Relaxed structures from a DFT study of one Mg atom on free-standing monolayer h-BN with a six-atom hole (one ring)

They can include metastable forms and reference structures, such as a clean host or a free molecule. Learned potentials proposed many of the starting structures, and made any amorphous part.

A slab (B33MgN33), relaxed in r2SCAN+rVV10:
67
Lattice="14.9964 0 0 -7.4982 12.9873 0 0 0 14" pbc="T T F"
N 3.763 0.728 7.007
N 6.252 0.721 7.002
N 8.734 0.718 6.986
N 11.214 0.699 6.972
Mg 0.481 0.776 6.993
B 4.998 1.44 7.004
B 7.481 1.441 6.994
B 9.94 1.45 6.979
B 2.546 1.458 6.996
B 12.161 1.632 6.973
N -0.011 2.834 6.991
N 2.522 2.897 6.998
N 5.006 2.891 7.003
N 7.497 2.888 6.995
N 9.989 2.892 6.983
N 12.507 2.92 6.978
B -1.165 3.605 6.988
B 1.224 3.568 6.995
B 3.756 3.616 7.001
B 6.242 3.607 7.001
B 8.73 3.614 6.993
B 11.216 3.646 6.985
N 1.253 5.04 6.998
N -1.238 5.052 6.995
N 3.757 5.061 7.002
N 6.251 5.054 7.003
N 8.749 5.053 7.001
N 11.251 5.061 6.996
B -2.477 5.778 7
B 0.017 5.772 6.998
B 2.498 5.769 7
B 4.996 5.772 7.003
B 7.495 5.764 7.006
B 9.999 5.774 7.004
N -2.487 7.215 7.008
N 0.01 7.216 7.002
N 2.506 7.22 6.999
N 4.998 7.219 7.003
N 7.502 7.213 7.013
N 10.013 7.208 7.016
B -1.235 7.941 7.006
B 1.256 7.94 6.999
B 6.236 7.906 7.008
B 8.772 7.898 7.02
B -3.728 7.951 7.016
B 3.746 7.955 6.998
N -3.732 9.378 7.021
N -1.239 9.379 7.008
N 1.255 9.38 6.996
N 3.759 9.397 6.994
N 6.229 9.388 7.008
N 8.792 9.366 7.028
B 7.516 9.748 7.019
B -2.49 10.11 7.014
B 0.005 10.1 7.001
B 2.502 10.102 6.991
B -4.95 10.186 7.025
B 4.981 10.201 6.995
N -2.507 11.545 7.012
N 0.001 11.543 6.997
N 2.506 11.542 6.985
N -5.048 11.555 7.023
N 5.058 11.594 6.987
B -3.819 12.245 7.015
B 3.805 12.201 6.981
B -1.264 12.259 7.004
B 1.251 12.251 6.988

A slab (B33MgN33), relaxed in r2SCAN+rVV10:
67
Lattice="14.9964 0 0 -7.4982 12.9873 0 0 0 14" pbc="T T F"
N 3.755 0.712 7.005
N 6.248 0.715 7
N 8.736 0.712 6.997
N 11.223 0.694 6.997
B 5.006 1.44 7.002
B 7.487 1.437 6.998
B 9.95 1.444 6.997
B 2.578 1.482 7.005
B 12.179 1.622 6.999
N -0.003 2.808 7.005
N 2.498 2.876 7.005
N 4.998 2.881 7.001
N 7.494 2.882 6.997
N 9.989 2.886 6.997
N 12.505 2.914 7.001
B -1.157 3.579 7.003
B 1.191 3.554 7.005
B 3.749 3.608 7.002
B 6.243 3.607 6.998
B 8.732 3.612 6.996
B 11.219 3.642 6.999
N -1.241 5.039 7.003
N 1.246 5.028 7.003
N 3.748 5.045 7
N 6.246 5.047 6.996
N 8.745 5.05 6.996
N 11.246 5.058 7
B -2.48 5.768 7.002
B 0.009 5.762 7.003
B 2.488 5.76 7
B 4.993 5.771 6.997
B 7.492 5.77 6.995
B 9.993 5.778 6.998
N -2.496 7.21 7.002
N 0.004 7.209 7.002
N 2.502 7.209 6.998
N 4.999 7.211 6.995
N 7.498 7.212 6.995
N 9.999 7.212 6.999
B -3.744 7.94 7.001
B -1.242 7.931 7.002
B 1.253 7.93 7
B 3.75 7.946 6.996
B 6.244 7.93 6.995
B 8.75 7.925 6.997
N -3.751 9.38 7.002
N -1.247 9.373 7.002
N 1.253 9.373 6.998
N 3.762 9.387 6.995
N 6.252 9.378 6.995
N 8.755 9.373 6.999
B 7.5 10.007 6.997
B -4.994 10.142 7.002
B -2.498 10.096 7.003
B 0.005 10.09 7
B 2.509 10.092 6.996
B 5.012 10.172 6.996
N -2.505 11.538 7.003
N 0.002 11.537 6.999
N 2.51 11.536 6.996
N -5.033 11.559 7.004
N 5.06 11.579 6.996
B -3.786 12.234 7.004
B 1.259 12.244 6.997
B 3.816 12.193 6.996
B -1.254 12.253 7.001
Mg -6.795 12.577 7.002

A slab (B33MgN33), relaxed in r2SCAN+rVV10:
67
Lattice="14.9964 0 0 -7.4982 12.9873 0 0 0 14" pbc="T T F"
N 3.768 0.696 7.014
N 6.255 0.714 7.002
N 8.744 0.716 6.99
N 11.237 0.714 6.986
B 5.042 1.446 7.01
B 7.505 1.439 6.997
B 9.985 1.442 6.99
B 12.414 1.483 6.991
B 2.812 1.623 7.017
N -0.002 2.81 7.005
N 2.487 2.915 7.017
N 5.003 2.888 7.01
N 7.498 2.884 7
N 9.994 2.883 6.994
N 12.493 2.878 6.996
B -1.196 3.556 7.002
B 1.153 3.581 7.009
B 3.773 3.643 7.012
B 6.26 3.614 7.004
B 8.749 3.609 6.997
B 11.243 3.61 6.996
N -1.251 5.03 7.002
N 1.236 5.04 7.005
N 8.746 5.049 6.998
N 11.243 5.047 6.999
N 3.746 5.06 7.005
N 6.247 5.051 7.001
B -2.493 5.761 7
B -0.013 5.763 7.002
B 2.475 5.769 7.002
B 4.999 5.779 7
B 7.5 5.772 6.998
B 9.999 5.773 6.999
N -2.507 7.211 7
N -0.008 7.21 6.997
N 2.491 7.212 6.994
N 4.992 7.214 6.993
N 7.494 7.213 6.995
N 9.993 7.213 6.999
B -3.755 7.947 7
B -1.258 7.932 6.998
B 1.237 7.933 6.993
B 3.739 7.942 6.99
B 6.241 7.927 6.991
B 8.748 7.932 6.996
N -3.767 9.389 7
N -1.258 9.374 6.996
N 1.242 9.375 6.988
N 3.746 9.382 6.984
N 6.237 9.374 6.987
N 8.739 9.38 6.995
B 7.492 10.009 6.991
B -2.514 10.094 6.999
B -0.009 10.092 6.991
B 2.494 10.098 6.984
B 4.989 10.144 6.984
B -5.016 10.173 7
N -2.515 11.537 7.002
N -0.007 11.538 6.991
N 2.5 11.54 6.983
N -5.065 11.58 7.003
N 5.028 11.561 6.984
B -3.821 12.195 7.006
B -1.264 12.246 6.999
B 3.781 12.236 6.983
B 1.249 12.254 6.988
Mg 6.79 12.578 6.992
